Relaxed crystal structures

As2S5 (Fdd2), relaxed in r2SCAN+rVV10:
{"group": "Fdd2", "cell": {"a": 10.82, "b": 22.8, "c": 6.249}, "sites": [["As", "16b", 0.0808, 0.0623, 0], ["S", "8a", 0, 0, 0.2463], ["S", "16b", 0.0248, 0.1501, 0.1467], ["S", "16b", 0.0815, 0.4423, 0.2496]]}

AsS3 (P321), relaxed in r2SCAN+rVV10:
{"group": "P321", "cell": {"a": 7.772, "c": 4.401}, "sites": [["As", "2d", "1/3", "2/3", 0.8583], ["S", "6g", 0.3911, 0.1262, 0.8688]]}

AsS3 (C2), relaxed in r2SCAN+rVV10:
{"group": "C2", "cell": {"a": 11.804, "b": 8.265, "c": 4.445, "beta": 89.17}, "sites": [["As", "4c", 0.1778, 0.5, 0.126], ["S", "4c", 0.0734, 0.3156, 0.8734], ["S", "4c", 0.14, 0.7097, 0.8072], ["S", "4c", 0.8441, 0.9092, 0.9203]]}

AsS3 (P4132), relaxed in r2SCAN+rVV10:
{"group": "P4_132", "cell": {"a": 10.675}, "sites": [["As", "8c", 0.0268, 0.0268, 0.0268], ["S", "24e", 0.0296, 0.8149, 0.0445]]}

As2S3 (I213), relaxed in r2SCAN+rVV10:
{"group": "I2_13", "cell": {"a": 9.418}, "sites": [["As", "8a", 0.1024, 0.1024, 0.1024], ["S", "12b", 0.2632, 0, 0.25]]}

As2S9 (R32), relaxed in r2SCAN+rVV10:
{"group": "R32", "cell": {"a": 10.405, "c": 11.003}, "sites": [["As", "6c", 0, 0, 0.3209], ["S", "9d", 0.3925, 0, 0], ["S", "18f", 0.5679, 0.1163, 0.1171]]}

As2S9 (R32), relaxed in r2SCAN:
{"group": "R32", "cell": {"a": 10.228, "c": 13.505}, "sites": [["As", "6c", 0, 0, 0.3215], ["S", "9d", 0.3617, 0, 0], ["S", "18f", 0.5382, 0.113, 0.0972]]}

AsS3 (R-3c), relaxed in r2SCAN+rVV10:
{"group": "R-3c", "cell": {"a": 7.654, "c": 26.081}, "sites": [["As", "12c", 0, 0, 0.1004], ["S", "36f", 0.3796, 0.1172, 0.2759]]}

As2S9 (R-3c), relaxed in r2SCAN+rVV10:
{"group": "R-3c", "cell": {"a": 9.131, "c": 26.305}, "sites": [["As", "12c", 0, 0, 0.0958], ["S", "18e", 0.2955, 0, 0.25], ["S", "36f", 0.4811, 0.0953, 0.1951]]}

As2S9 (C2221), relaxed in r2SCAN+rVV10:
{"group": "C222_1", "cell": {"a": 7.201, "b": 9.906, "c": 16.428}, "sites": [["As", "8c", 0.7683, 1.0121, 0.107], ["S", "4b", 0, 0.6102, 0.25], ["S", "8c", 0.7333, 0.9897, 0.244], ["S", "8c", 0.9478, 0.202, 0.1071], ["S", "8c", 1.0087, 0.8643, 0.0901], ["S", "8c", 0.8858, 0.2667, -0.0096]]}

As2S3 (Pmn21), relaxed in r2SCAN+rVV10:
{"group": "Pmn2_1", "cell": {"a": 11.308, "b": 5.357, "c": 4.336}, "sites": [["As", "4b", 0.1423, 0.8681, 0], ["S", "2a", 0, 0.0507, 0.6988], ["S", "4b", 0.2857, 0.7584, 0.6579]]}

AsS3 (I213), relaxed in r2SCAN+rVV10:
{"group": "I2_13", "cell": {"a": 9.3}, "sites": [["As", "8a", 0.0486, 0.0486, 0.0486], ["S", "24c", 0.8656, 0.9314, 0.1625]]}
